Relaxed surfaces of AgHg2AlS4 (I-42m)

Miller indices refer to the conventional cell with roughly a = 5.8 Å, c = 11.1 Å. A slab's termination, or an adsorbate's site, needn't be the most stable one. Unless it was free, the lattice is the bulk crystal's, which may come from another functional.

A (001) slab with C added as an adsorbate (2 Ag, 2 Al, 1 C, 4 Hg and 8 S atoms), relaxed in RPBE with the first 11 atoms held:
17
Lattice="5.9572 0 0 0 5.9572 0 0 0 25.7633" pbc="T T F"
Hg 0 2.979 7.161
S 1.846 1.527 7.399
S 4.111 4.43 7.399
Ag 0 0 8.612
Al 2.979 2.979 8.805
S 4.37 1.644 10.076
S 1.587 4.313 10.076
Hg 2.979 0 11.548
Hg 0 2.979 11.716
S 1.392 1.334 13.187
S 4.565 4.623 13.187
Al 5.896 0.063 14.396
Ag 2.746 2.296 15.16
S 0.699 4.136 15.708
S 4.936 1.342 16.014
C 2.074 3.857 16.639
Hg 3.439 5.46 16.585

A (001) slab with C added as an adsorbate (2 Ag, 2 Al, 1 C, 4 Hg and 8 S atoms), relaxed in RPBE with the first 11 atoms held:
17
Lattice="5.9572 0 0 0 5.9572 0 0 0 25.7633" pbc="T T F"
Hg 0 2.979 7.161
S 1.846 1.527 7.399
S 4.111 4.43 7.399
Ag 0 0 8.612
Al 2.979 2.979 8.805
S 4.37 1.644 10.076
S 1.587 4.313 10.076
Hg 2.979 0 11.548
Hg 0 2.979 11.716
S 1.392 1.334 13.187
S 4.565 4.623 13.187
Al 5.954 0.001 14.484
Ag 2.726 2.881 14.743
C 4.741 1.055 15.708
S 1.031 4.529 15.943
Hg 3.055 5.781 16.04
S 4.637 2.523 16.459

A (001) slab (2 Ag, 2 Al, 4 Hg and 8 S atoms), relaxed in RPBE with the first 11 atoms held:
16
Lattice="5.9572 0 0 0 5.9572 0 0 0 25.7633" pbc="T T F"
Hg 0 2.979 7.161
S 1.846 1.527 7.399
S 4.111 4.43 7.399
Ag 0 0 8.612
Al 2.979 2.979 8.805
S 4.37 1.644 10.076
S 1.587 4.313 10.076
Hg 2.979 0 11.548
Hg 0 2.979 11.716
S 1.392 1.334 13.187
S 4.565 4.623 13.187
Al 5.955 0.002 14.463
Ag 2.954 2.988 14.638
S 4.828 1.466 15.859
S 1.136 4.516 15.879
Hg 2.985 0.013 16.11

A (001) slab (3 Ag, 3 Al, 6 Hg and 12 S atoms), relaxed in r2SCAN+rVV10:
24
Lattice="5.8154 0 0 0 5.8154 0 0 0 30.8522" pbc="T T F"
Hg 0 2.908 8.393
S 1.812 1.448 8.575
S 4.004 4.368 8.575
Ag 0 0 9.795
Al 2.908 2.908 9.933
S 4.277 1.594 11.182
S 1.538 4.221 11.182
Hg 2.908 0 12.612
Hg 0 2.908 12.752
S 1.351 1.312 14.181
S 4.464 4.503 14.181
Al 0 0 15.426
Ag 2.908 2.908 15.426
S 4.464 1.312 16.672
S 1.351 4.503 16.672
Hg 0 2.908 18.1
Hg 2.908 0 18.24
S 1.538 1.594 19.67
S 4.277 4.221 19.67
Al 2.908 2.908 20.92
Ag 0 0 21.057
S 4.004 1.448 22.277
S 1.812 4.368 22.277
Hg 0 2.908 22.459

A (001) slab (3 Ag, 3 Al, 6 Hg and 12 S atoms), relaxed in r2SCAN+rVV10 with the first 12 atoms held:
24
Lattice="5.8154 0 0 0 5.8154 0 0 0 29.6077" pbc="T T F"
S 1.332 1.332 11.44
S 4.483 4.483 11.44
Al 0 0 12.684
Ag 2.908 2.908 12.684
S 4.483 1.332 13.929
S 1.332 4.483 13.929
Hg 2.908 0 15.426
Hg 0 2.908 15.426
S 1.575 1.575 16.924
S 4.24 4.24 16.924
Ag 0 0 18.168
Al 2.908 2.908 18.168
Al 2.908 2.908 6.705
Ag 0 0 8.021
S 4.156 1.659 8.375
S 1.659 4.156 8.375
Hg 2.908 0 9.924
Hg 0 2.908 9.924
S 4.224 1.592 19.415
S 1.592 4.224 19.415
Hg 2.908 0 20.939
Hg 0 2.908 20.939
S 0.737 0.737 22.273
S 5.078 5.078 22.273

A (101) slab (6 Ag, 6 Al, 12 Hg and 24 S atoms), relaxed in r2SCAN+rVV10:
48
Lattice="5.8154 0 0 0 12.4144 0 0 0 29.8136" pbc="T T F"
S 4.747 4.358 7.815
S 1.796 10.333 7.862
Ag 5.8 11.811 8.206
Hg 2.963 3.433 8.964
S 1.4 6.503 9.046
S 3.935 0.53 9.125
Hg 0.275 8.733 9.065
Al 5.775 4.888 9.702
Al 2.875 11.042 9.703
S 1.171 3.089 10.473
S 4.158 9.314 10.472
Hg 5.687 0.803 10.922
Hg 2.805 7.138 11.011
S 4.504 5.345 11.534
S 1.567 11.462 11.531
Ag 2.913 3.486 12.32
Ag 5.787 9.657 12.43
S 4.519 1.655 13.086
S 1.586 7.84 13.161
Hg 0.008 5.9 13.645
Hg 2.899 12.203 13.592
S 1.337 3.833 14.311
S 4.192 10.097 14.349
Al 5.813 2.108 14.889
Al 2.905 8.341 14.925
S 1.284 0.352 15.465
S 4.245 6.616 15.503
Hg 2.915 4.55 16.168
Hg 5.806 10.661 16.221
S 4.493 2.61 16.652
S 1.611 8.795 16.727
Ag 2.879 0.792 17.384
Ag 0.005 6.963 17.493
S 1.596 5.105 18.28
S 4.474 11.402 18.283
Hg 5.712 3.311 18.802
Hg 2.779 9.647 18.891
S 1.25 1.135 19.342
S 4.079 7.361 19.34
Al 2.867 5.561 20.111
Al 5.783 11.821 20.11
Hg 3.183 1.717 20.748
S 1.027 9.919 20.688
S 4.307 3.946 20.767
Hg 0.055 7.017 20.849
Ag 2.892 11.053 21.607
S 4.704 0.116 21.951
S 1.839 6.091 21.998
